Relaxed structures: R3m NiS(11-20) on Cmce P(010)

6 cells of NiS(11-20) on 7 of P(010), with [0001] along [10-2]; the film is strained by +2.5% and −1.6% in the plane and −0.4% along its normal. The learned potential PET-MAD placed the film on the substrate, for up to three pairs of terminations. DFT then relaxed up to 6 Å on each side of the interface, with the rest of the substrate held and the rest of the film rigid, and the same atoms of each slab alone.

The strained slab of R3m NiS(11-20) alone (54 Ni and 54 S atoms), relaxed in r2SCAN+rVV10:
108
Lattice="3.2871 8.9673 0 -9.8614 4.4837 0 0 0 25.92" pbc="T T F"
S -1.56 3.126 6.545
S -7.038 3.873 6.545
S -0.463 6.115 6.546
S -5.943 6.862 6.545
S 0.631 9.104 6.545
S -4.846 9.851 6.546
Ni -3.457 2.164 7.224
Ni -2.361 5.153 7.224
Ni -7.84 5.901 7.224
Ni -1.265 8.142 7.224
Ni -6.744 8.89 7.224
Ni -5.648 11.879 7.224
Ni -1.384 1.318 7.898
Ni -0.288 4.307 7.898
Ni -5.767 5.055 7.897
Ni 0.808 7.297 7.898
Ni -4.671 8.043 7.898
Ni -3.575 11.033 7.898
S -3.92 4.059 8.205
S -9.398 4.806 8.205
S -2.824 7.048 8.205
S -8.303 7.795 8.205
S -1.728 10.037 8.205
S -7.207 10.784 8.205
S -2.09 1.659 9.91
S -0.994 4.648 9.91
S -6.473 5.395 9.91
S 0.101 7.637 9.91
S -5.377 8.384 9.91
S -4.281 11.373 9.91
Ni -3.058 3.773 10.245
Ni -8.537 4.521 10.245
Ni -1.962 6.762 10.245
Ni -7.441 7.51 10.245
Ni -0.866 9.751 10.246
Ni -6.345 10.499 10.245
S -4.624 2.692 11.439
S -3.529 5.681 11.439
S -9.007 6.429 11.439
S -2.433 8.671 11.439
S -7.911 9.418 11.439
S -6.816 12.407 11.439
Ni -1.066 2.989 11.464
Ni -6.545 3.736 11.464
Ni 0.029 5.978 11.464
Ni -5.449 6.726 11.464
Ni 1.125 8.967 11.465
Ni -4.354 9.715 11.464
Ni -3.083 3.734 12.718
Ni -8.561 4.482 12.718
Ni -1.987 6.723 12.718
Ni -7.466 7.471 12.718
Ni -0.891 9.713 12.718
Ni -6.37 10.46 12.718
S -2.066 1.785 13.054
S -0.971 4.774 13.054
S -6.449 5.521 13.054
S 0.125 7.763 13.054
S -5.354 8.51 13.054
S -4.258 11.499 13.054
S -4.26 3.652 14.611
S -3.165 6.641 14.611
S -8.643 7.388 14.611
S -2.069 9.63 14.611
S -7.547 10.377 14.611
S -6.452 13.367 14.611
Ni -0.865 1.896 14.956
Ni 0.231 4.885 14.956
Ni -5.247 5.632 14.956
Ni 1.327 7.874 14.956
Ni -4.152 8.621 14.956
Ni -3.056 11.61 14.956
S -1.321 3.846 16.157
S -6.799 4.593 16.157
Ni -3.277 4.84 16.192
Ni -8.756 5.587 16.192
S -0.225 6.835 16.157
S -5.704 7.582 16.157
Ni -2.181 7.829 16.192
Ni -7.66 8.576 16.192
S 0.871 9.824 16.157
S -4.608 10.571 16.157
Ni -1.086 10.818 16.192
Ni -6.564 11.565 16.192
Ni -0.924 1.973 17.451
Ni 0.172 4.962 17.451
Ni -5.307 5.71 17.451
Ni 1.267 7.952 17.451
Ni -4.211 8.699 17.451
Ni -3.116 11.688 17.451
S -4.308 3.437 17.84
S -3.212 6.426 17.84
S -8.691 7.173 17.84
S -2.116 9.415 17.84
S -7.595 10.162 17.84
S -6.499 13.151 17.84
Ni -2.525 4.43 18.737
Ni -8.004 5.177 18.737
Ni -1.43 7.419 18.737
Ni -6.908 8.166 18.737
Ni -0.334 10.408 18.737
Ni -5.812 11.155 18.737
S -1.87 2.468 19.39
S -0.774 5.457 19.39
S -6.253 6.205 19.39
S 0.321 8.447 19.39
S -5.157 9.194 19.39
S -4.061 12.183 19.39
